Relaxed structures: Fr2Ni3S4

Films of Fr2Ni3S4 with (110) faces were cut to different thicknesses. Each has the bulk's composition, and bare surfaces. Indices refer to the conventional cell of the ordered crystal (Fmmm). The in-plane lattice was held at the bulk's, and all atoms relaxed.

Fr2Ni3S4 (Fmmm), relaxed in PBEsol:
{"group": "Fmmm", "cell": {"a": 5.867, "b": 10.002, "c": 15.071}, "sites": [["Fr", "8i", 0, 0, 0.3398], ["Ni", "4a", 0, 0, 0], ["Ni", "8e", 0.25, 0.25, 0], ["S", "16m", 0, 0.1674, 0.0929]]}

The (110) surface of Fr2Ni3S4 (Fmmm), 5.1 Å film, spin-polarized, relaxed in r2SCAN:
18
Lattice="15.4911 0 0 0 5.8577 0 0 0 17.2239" pbc="T T F"
Ni 0 3.797 6.224
Fr 4.178 0.773 6.823
Fr 11.313 0.773 6.823
S 1.546 3.772 7.614
S 13.945 3.772 7.614
S 6.271 3.651 8.134
S 9.22 3.651 8.134
Ni 0 2.322 8.433
Ni 0 5.231 8.426
Ni 7.746 2.177 8.791
Ni 7.746 5.124 8.798
S 1.474 0.847 9.089
S 14.017 0.847 9.089
S 6.199 0.726 9.609
S 9.292 0.726 9.609
Fr 3.568 3.726 10.4
Fr 11.924 3.726 10.4
Ni 7.746 0.702 11

The (110) surface of Fr2Ni3S4 (Fmmm), 5.1 Å film, spin-polarized, relaxed in PBEsol:
18
Lattice="15.0704 0 0 0 5.798 0 0 0 17.2239" pbc="T T F"
Ni 0 3.749 6.251
Fr 4.079 0.762 6.831
Fr 10.991 0.762 6.831
S 1.521 3.74 7.629
S 13.549 3.74 7.629
S 6.075 3.611 8.138
S 8.996 3.611 8.138
Ni 0 2.323 8.454
Ni 0 5.159 8.452
Ni 7.535 2.129 8.77
Ni 7.535 5.091 8.772
S 1.461 0.842 9.086
S 13.61 0.842 9.086
S 6.014 0.712 9.595
S 9.056 0.712 9.595
Fr 3.456 3.69 10.393
Fr 11.614 3.69 10.393
Ni 7.535 0.703 10.973

The (110) surface of Fr2Ni3S4 (Fmmm), 7.6 Å film, spin-polarized, relaxed in r2SCAN:
27
Lattice="15.4911 0 0 0 5.8577 0 0 0 19.7542" pbc="T T F"
S 6.318 2.975 6.643
S 9.173 2.975 6.643
Fr 2.989 1.27 7.141
Fr 12.502 1.27 7.141
Ni 7.746 1.485 7.305
Ni 7.746 4.466 7.307
Ni 0 4.433 7.716
S 6.315 0.046 8.182
S 9.176 0.046 8.182
S 1.548 4.448 9.099
S 13.943 4.448 9.099
Ni 0 0.07 9.877
Ni 7.746 0.07 9.877
Ni 0 2.999 9.877
Fr 5.249 2.999 9.877
Fr 10.243 2.999 9.877
S 1.548 1.55 10.655
S 13.943 1.55 10.655
S 6.315 0.093 11.573
S 9.176 0.093 11.573
Ni 0 1.565 12.038
Ni 7.746 1.532 12.447
Ni 7.746 4.512 12.449
Fr 2.989 4.728 12.613
Fr 12.502 4.728 12.613
S 6.318 3.022 13.111
S 9.173 3.022 13.111

The (110) surface of Fr2Ni3S4 (Fmmm), 7.6 Å film, spin-polarized, relaxed in PBEsol:
27
Lattice="15.0704 0 0 0 5.798 0 0 0 19.7542" pbc="T T F"
S 6.134 2.946 6.688
S 8.937 2.946 6.688
Fr 2.785 1.324 7.187
Fr 12.286 1.324 7.187
Ni 7.535 1.454 7.344
Ni 7.535 4.44 7.344
Ni 0 4.392 7.771
S 6.105 0.049 8.208
S 8.966 0.049 8.208
S 1.543 4.405 9.119
S 13.527 4.405 9.119
Ni 0 0.069 9.877
Ni 7.535 0.069 9.877
Ni 0 2.968 9.877
Fr 5.096 2.968 9.877
Fr 9.974 2.968 9.877
S 1.543 1.532 10.635
S 13.527 1.532 10.635
S 6.105 0.09 11.547
S 8.966 0.09 11.547
Ni 0 1.545 11.983
Ni 7.535 1.496 12.41
Ni 7.535 4.482 12.41
Fr 2.785 4.613 12.567
Fr 12.286 4.613 12.567
S 6.134 2.99 13.066
S 8.937 2.99 13.066

The (110) surface of Fr2Ni3S4 (Fmmm), 10.1 Å film, spin-polarized, relaxed in r2SCAN:
36
Lattice="15.4911 0 0 0 5.8577 0 0 0 22.2845" pbc="T T F"
S 6.303 3.007 6.983
S 9.188 3.007 6.983
Fr 3.174 1.333 7.068
Fr 12.317 1.333 7.068
Ni 0 4.388 7.205
Ni 7.746 1.507 7.643
Ni 7.746 4.498 7.646
S 6.32 0.069 8.543
S 9.171 0.069 8.543
S 1.53 4.403 8.631
S 13.962 4.403 8.631
Ni 0 0.026 9.45
Ni 0 2.955 9.455
Ni 7.746 0.107 10.242
Fr 5.32 2.983 10.212
Fr 10.171 2.983 10.212
S 1.398 1.5 10.308
S 14.093 1.5 10.308
S 6.347 0.139 11.977
S 9.144 0.139 11.977
Ni 0 1.532 12.042
Fr 2.425 4.514 12.073
Fr 13.066 4.514 12.073
Ni 7.746 1.613 12.834
Ni 7.746 4.542 12.829
S 1.425 1.57 13.741
S 14.066 1.57 13.741
S 6.216 3.094 13.654
S 9.275 3.094 13.654
Ni 0 0.132 14.642
Ni 0 2.999 14.638
Ni 7.746 3.109 15.08
Fr 4.572 0.306 15.217
Fr 10.919 0.306 15.217
S 1.442 4.489 15.301
S 14.049 4.489 15.301

The (110) surface of Fr2Ni3S4 (Fmmm), 10.1 Å film, spin-polarized, relaxed in PBEsol:
36
Lattice="15.0704 0 0 0 5.798 0 0 0 22.2845" pbc="T T F"
S 6.135 2.969 6.976
S 8.935 2.969 6.976
Fr 3.004 1.342 7.126
Fr 12.067 1.342 7.126
Ni 0 4.37 7.293
Ni 7.535 1.463 7.636
Ni 7.535 4.468 7.64
S 6.121 0.064 8.555
S 8.95 0.064 8.555
S 1.509 4.373 8.695
S 13.561 4.373 8.695
Ni 0 0.034 9.503
Ni 0 2.944 9.508
Ni 7.535 0.099 10.245
Fr 5.188 2.949 10.193
Fr 9.882 2.949 10.193
S 1.394 1.497 10.339
S 13.676 1.497 10.339
S 6.141 0.125 11.945
S 8.929 0.125 11.945
Ni 0 1.524 12.039
Fr 2.347 4.472 12.092
Fr 12.723 4.472 12.092
Ni 7.535 1.589 12.782
Ni 7.535 4.477 12.777
S 6.026 3.047 13.589
S 9.044 3.047 13.589
S 1.415 1.558 13.729
S 13.656 1.558 13.729
Ni 0 0.159 14.648
Ni 0 2.952 14.644
Ni 7.535 3.051 14.991
Fr 4.531 0.28 15.158
Fr 10.539 0.28 15.158
S 1.4 4.452 15.308
S 13.671 4.452 15.308
